Relaxed structures from a DFT study of these cases:
- W (Im-3m)
- pseudomorphic W on Re(0001)

They can include metastable forms and reference structures, such as a clean host or a free molecule. Learned potentials proposed many of the starting structures, and made any amorphous part.

Whole layers (Re8W), relaxed in r2SCAN+rVV10 with the first 2 atoms held:
9
Lattice="2.7515 0 0 1.3758 2.3829 0 0 0 37.6" pbc="T T F"
Re 0 0 2
Re 2.752 1.589 4.226
Re 1.376 2.383 6.491
Re 2.753 1.588 8.67
Re 1.378 2.382 10.951
Re 2.754 1.587 13.126
Re 1.379 2.381 15.411
Re 2.755 1.587 17.565
W 1.379 2.381 19.883

Whole layers (Re8W), relaxed in r2SCAN+rVV10 with the first 2 atoms held:
9
Lattice="2.7515 0 0 1.3758 2.3829 0 0 0 37.6" pbc="T T F"
Re 0 0 2
Re 2.752 1.589 4.226
Re 0 0 6.492
Re 2.752 1.589 8.669
Re 0 0 10.952
Re 2.752 1.589 13.123
Re 0 0 15.418
Re 2.751 1.588 17.582
W 1.376 0.794 19.871

Whole layers (Re8W), relaxed in PBEsol with the first 2 atoms held:
9
Lattice="2.7509 0 0 1.3755 2.3824 0 0 0 37.5917" pbc="T T F"
Re 0 0 2
Re 2.751 1.588 4.225
Re 0 0 6.481
Re 2.751 1.588 8.662
Re 0 0 10.93
Re 2.751 1.588 13.107
Re 0 0 15.384
Re 2.751 1.588 17.552
W 1.375 0.794 19.827

Whole layers (Re8W), relaxed in rev-vdW-DF2 with the first 2 atoms held:
9
Lattice="2.7676 0 0 1.3838 2.3968 0 0 0 37.82" pbc="T T F"
Re 0 0 2.012
Re 2.768 1.598 4.251
Re 0 0 6.52
Re 2.768 1.598 8.71
Re 0 0 10.992
Re 2.768 1.598 13.178
Re 0 0 15.47
Re 2.768 1.598 17.648
W 1.384 0.799 19.936

Whole layers (Re8W), relaxed in RPBE with the first 2 atoms held:
9
Lattice="2.7849 0 0 1.3924 2.4118 0 0 0 38.0565" pbc="T T F"
Re 0 0 2.024
Re 2.785 1.608 4.278
Re 0 0 6.564
Re 2.785 1.608 8.768
Re 0 0 11.072
Re 2.785 1.608 13.271
Re 0 0 15.585
Re 2.785 1.608 17.775
W 1.392 0.804 20.084

Whole layers (Re8W2), relaxed in r2SCAN+rVV10 with the first 2 atoms held:
10
Lattice="2.7515 0 0 1.3758 2.3829 0 0 0 37.6" pbc="T T F"
Re 0 0 2
Re 2.752 1.589 4.226
Re 0.001 0.001 6.491
Re 2.752 1.591 8.672
Re 2.751 0.001 10.951
Re 2.753 1.59 13.128
Re 4.118 2.382 15.414
Re 2.738 1.596 17.58
W 1.372 0.806 19.895
W 2.104 2.165 22.234

Whole layers (Re8W2), relaxed in r2SCAN+rVV10 with the first 2 atoms held:
10
Lattice="2.7515 0 0 1.3758 2.3829 0 0 0 37.6" pbc="T T F"
Re 0 0 2
Re 2.752 1.589 4.226
Re 2.752 0.002 6.491
Re 2.752 1.592 8.67
Re 2.752 0.005 10.951
Re 2.752 1.595 13.126
Re 2.751 0.009 15.412
Re 2.752 1.598 17.584
W 1.376 0.806 19.893
W 2.752 0.01 22.302

Whole layers (Re8W2), relaxed in PBEsol with the first 2 atoms held:
10
Lattice="2.7509 0 0 1.3755 2.3824 0 0 0 37.5917" pbc="T T F"
Re 0 0 2
Re 2.751 1.588 4.225
Re 0.001 0.001 6.48
Re 2.751 1.591 8.663
Re 2.751 0.002 10.928
Re 2.754 1.591 13.111
Re 2.746 0.003 15.378
Re 2.74 1.597 17.55
W 1.363 0.808 19.85
W 2.059 2.122 22.185

Whole layers (Re8W2), relaxed in rev-vdW-DF2 with the first 2 atoms held:
10
Lattice="2.7676 0 0 1.3838 2.3968 0 0 0 37.82" pbc="T T F"
Re 0 0 2.012
Re 2.768 1.598 4.251
Re 0.002 0 6.52
Re 2.769 1.599 8.711
Re 1.385 2.396 10.99
Re 2.773 1.597 13.182
Re 4.149 2.394 15.464
Re 2.762 1.602 17.645
W 1.372 0.809 19.962
W 2.106 2.16 22.307

Whole layers (Re8W2), relaxed in RPBE with the first 2 atoms held:
10
Lattice="2.7849 0 0 1.3924 2.4118 0 0 0 38.0565" pbc="T T F"
Re 0 0 2.024
Re 2.785 1.608 4.278
Re 0.002 0.001 6.564
Re 2.787 1.61 8.77
Re 0.003 0.001 11.07
Re 2.791 1.61 13.275
Re 2.782 0.001 15.581
Re 2.778 1.616 17.773
W 1.388 0.818 20.112
W 2.118 2.173 22.474

Whole layers (Re8W3), relaxed in r2SCAN+rVV10 with the first 2 atoms held:
11
Lattice="2.7515 0 0 1.3758 2.3829 0 0 0 37.6" pbc="T T F"
Re 0 0 2
Re 2.752 1.589 4.226
Re 1.376 2.38 6.492
Re 2.751 1.585 8.671
Re 1.374 2.376 10.95
Re 2.753 1.581 13.127
Re 1.376 2.374 15.412
Re 2.74 1.58 17.578
W 1.445 0.763 19.898
W 2.094 2.063 22.295
W 1.463 1.035 24.63

Whole layers (Re8W3), relaxed in PBEsol with the first 2 atoms held:
11
Lattice="2.7509 0 0 1.3755 2.3824 0 0 0 37.5917" pbc="T T F"
Re 0 0 2
Re 2.751 1.588 4.225
Re 1.376 2.38 6.48
Re 2.749 1.586 8.662
Re 1.374 2.378 10.926
Re 2.752 1.584 13.107
Re 1.376 2.377 15.376
Re 2.741 1.583 17.544
W 1.411 0.774 19.852
W 2.071 2.047 22.243
W 1.423 0.991 24.572

Whole layers (Re8W3), relaxed in rev-vdW-DF2 with the first 2 atoms held:
11
Lattice="2.7676 0 0 1.3838 2.3968 0 0 0 37.82" pbc="T T F"
Re 0 0 2.012
Re 2.768 1.598 4.251
Re 1.384 2.396 6.52
Re 2.766 1.598 8.711
Re 4.15 2.395 10.99
Re 2.768 1.597 13.181
Re 1.384 2.395 15.463
Re 2.757 1.596 17.643
W 1.42 0.786 19.964
W 2.083 2.075 22.369
W 1.441 1.031 24.711

Whole layers (Re8W3), relaxed in RPBE with the first 2 atoms held:
11
Lattice="2.7849 0 0 1.3924 2.4118 0 0 0 38.0565" pbc="T T F"
Re 0 0 2.024
Re 2.785 1.608 4.278
Re 1.394 2.411 6.564
Re 2.785 1.608 8.77
Re 1.393 2.411 11.07
Re 2.789 1.608 13.275
Re 0.004 0.001 15.581
Re 2.778 1.609 17.773
W 1.443 0.791 20.117
W 2.098 2.098 22.544
W 1.451 1.047 24.903

Whole layers (Re8W), relaxed in r2SCAN+rVV10 with the first 2 atoms held:
9
Lattice="2.7515 0 0 1.3758 2.3829 0 0 0 37.6" pbc="T T F"
Re 0 0 2
Re 2.752 1.589 4.226
Re 0 0 6.475
Re 2.752 1.588 8.688
Re 1.376 2.383 10.923
Re 2.752 1.588 13.164
Re 1.377 2.382 15.363
W 2.752 1.588 17.69
Re 1.377 2.382 19.954

Whole layers (Re8W), relaxed in r2SCAN+rVV10 with the first 2 atoms held:
9
Lattice="2.7515 0 0 1.3758 2.3829 0 0 0 37.6" pbc="T T F"
Re 0 0 2
Re 2.752 1.589 4.226
Re 0 0 6.482
Re 2.752 1.589 8.681
Re 0 0 10.935
Re 2.752 1.589 13.15
Re 2.752 0.001 15.383
W 2.752 1.589 17.681
Re 1.376 0.795 19.912

Whole layers (Re8W), relaxed in r2SCAN+rVV10 with the first 2 atoms held:
9
Lattice="2.7515 0 0 1.3758 2.3829 0 0 0 37.6" pbc="T T F"
Re 0 0 2
Re 2.752 1.589 4.226
Re 1.376 2.381 6.476
Re 2.752 1.587 8.689
Re 1.373 2.379 10.922
Re 2.749 1.584 13.164
Re 4.113 2.371 15.367
W 2.742 1.58 17.708
Re 1.703 0.978 19.955

Whole layers (Re8W), relaxed in PBEsol with the first 2 atoms held:
9
Lattice="2.7509 0 0 1.3755 2.3824 0 0 0 37.5917" pbc="T T F"
Re 0 0 2
Re 2.751 1.588 4.225
Re 0.001 0.002 6.474
Re 2.751 1.591 8.67
Re 2.752 0.003 10.917
Re 2.751 1.594 13.127
Re 0.003 0.005 15.354
W 2.767 1.59 17.643
Re 1.352 0.811 19.857

Whole layers (Re8W), relaxed in rev-vdW-DF2 with the first 2 atoms held:
9
Lattice="2.7676 0 0 1.3838 2.3968 0 0 0 37.82" pbc="T T F"
Re 0 0 2.012
Re 2.768 1.598 4.251
Re 1.384 2.396 6.513
Re 2.768 1.597 8.718
Re 1.384 2.394 10.979
Re 2.768 1.6 13.199
Re 1.383 2.392 15.44
W 2.763 1.566 17.741
Re 1.39 0.863 19.966

Whole layers (Re8W), relaxed in RPBE with the first 2 atoms held:
9
Lattice="2.7849 0 0 1.3924 2.4118 0 0 0 38.0565" pbc="T T F"
Re 0 0 2.024
Re 2.785 1.608 4.278
Re 2.785 0.001 6.551
Re 2.786 1.61 8.783
Re 2.783 0.001 11.047
Re 2.788 1.612 13.302
Re 4.166 2.408 15.54
W 2.75 1.591 17.889
Re 1.63 0.945 20.146

Whole layers (Re8W), relaxed in r2SCAN+rVV10 with the first 2 atoms held:
9
Lattice="2.7515 0 0 1.3758 2.3829 0 0 0 37.6" pbc="T T F"
Re 0 0 2
Re 2.752 1.589 4.226
Re 2.751 0.001 6.476
Re 2.75 1.59 8.689
Re 0.001 0 10.922
Re 2.752 1.589 13.164
Re 1.388 2.377 15.366
W 2.759 1.586 17.708
Re 1.049 0.989 19.955

Whole layers (Re8W), relaxed in r2SCAN+rVV10 with the first 2 atoms held:
9
Lattice="2.7515 0 0 1.3758 2.3829 0 0 0 37.6" pbc="T T F"
Re 0 0 2
Re 2.752 1.589 4.226
Re 2.751 0 6.477
Re 2.751 1.588 8.688
Re 1.374 2.38 10.924
Re 2.75 1.592 13.163
Re 2.749 0.004 15.368
W 2.75 1.592 17.696
Re 1.371 1.222 19.933
